Relaxed structures: KHBr2

In KHBr2, every Br atom was replaced by F, Cl or I. Each began in the structure of KHBr2, and the atoms and the lattice relaxed within its symmetry.

KHBr2 (I4/mcm), relaxed in LDA (Quantum ESPRESSO):
{"group": "I4/mcm", "cell": {"a": 7.089, "c": 7.787}, "sites": [["Br", "8h", 0.1696, 0.3304, 0], ["H", "4d", 0, 0.5, 0], ["K", "4a", 0, 0, 0.25]]}

KHBr2 (I4/mcm), relaxed in r2SCAN+D3(BJ) (our DFT code):
{"group": "I4/mcm", "cell": {"a": 7.312, "c": 8.0}, "sites": [["Br", "8h", 0.1644, 0.3356, 0], ["H", "4d", 0, 0.5, 0], ["K", "4a", 0, 0, 0.25]]}

KHF2 (I4/mcm), relaxed in r2SCAN+D3(BJ) (our DFT code):
{"group": "I4/mcm", "cell": {"a": 5.588, "c": 6.671}, "sites": [["F", "8h", 0.1439, 0.3561, 0], ["H", "4d", 0, 0.5, 0], ["K", "4a", 0, 0, 0.25]]}

KHCl2 (I4/mcm), relaxed in r2SCAN (our DFT code):
{"group": "I4/mcm", "cell": {"a": 6.919, "c": 7.838}, "sites": [["Cl", "8h", 0.159, 0.341, 0], ["H", "4d", 0, 0.5, 0], ["K", "4a", 0, 0, 0.25]]}

KHCl2 (I4/mcm), relaxed in PBEsol (our DFT code):
{"group": "I4/mcm", "cell": {"a": 6.853, "c": 7.874}, "sites": [["Cl", "8h", 0.1609, 0.3391, 0], ["H", "4d", 0, 0.5, 0], ["K", "4a", 0, 0, 0.25]]}

KHCl2 (I4/mcm), relaxed in LDA (Quantum ESPRESSO):
{"group": "I4/mcm", "cell": {"a": 6.669, "c": 7.494}, "sites": [["Cl", "8h", 0.1648, 0.3352, 0], ["H", "4d", 0, 0.5, 0], ["K", "4a", 0, 0, 0.25]]}

KHCl2 (I4/mcm), relaxed in r2SCAN+D3(BJ) (our DFT code):
{"group": "I4/mcm", "cell": {"a": 6.875, "c": 7.692}, "sites": [["Cl", "8h", 0.1598, 0.3402, 0], ["H", "4d", 0, 0.5, 0], ["K", "4a", 0, 0, 0.25]]}

KHI2 (I4/mcm), relaxed in r2SCAN+D3(BJ) (our DFT code):
{"group": "I4/mcm", "cell": {"a": 7.982, "c": 8.424}, "sites": [["H", "4d", 0, 0.5, 0], ["I", "8h", 0.169, 0.331, 0], ["K", "4a", 0, 0, 0.25]]}

KHCl2 (I4/mcm), held on the lattice of KHBr2, relaxed in r2SCAN (our DFT code):
{"group": "I4/mcm", "cell": {"a": 7.363, "c": 8.179}, "sites": [["Cl", "8h", 0.1505, 0.3495, 0], ["H", "4d", 0, 0.5, 0], ["K", "4a", 0, 0, 0.25]]}

KHCl2 (I4/mcm), held on the lattice of KHBr2, relaxed in PBEsol (our DFT code):
{"group": "I4/mcm", "cell": {"a": 7.269, "c": 8.208}, "sites": [["Cl", "8h", 0.1527, 0.3473, 0], ["H", "4d", 0, 0.5, 0], ["K", "4a", 0, 0, 0.25]]}

KHCl2 (I4/mcm), held on the lattice of KHBr2, relaxed in LDA (Quantum ESPRESSO):
{"group": "I4/mcm", "cell": {"a": 7.089, "c": 7.786}, "sites": [["Cl", "8h", 0.1564, 0.3436, 0], ["H", "4d", 0, 0.5, 0], ["K", "4a", 0, 0, 0.25]]}

KHCl2 (I4/mcm), held on the lattice of KHBr2, relaxed in r2SCAN+D3(BJ) (our DFT code):
{"group": "I4/mcm", "cell": {"a": 7.312, "c": 8.001}, "sites": [["Cl", "8h", 0.1514, 0.3486, 0], ["H", "4d", 0, 0.5, 0], ["K", "4a", 0, 0, 0.25]]}
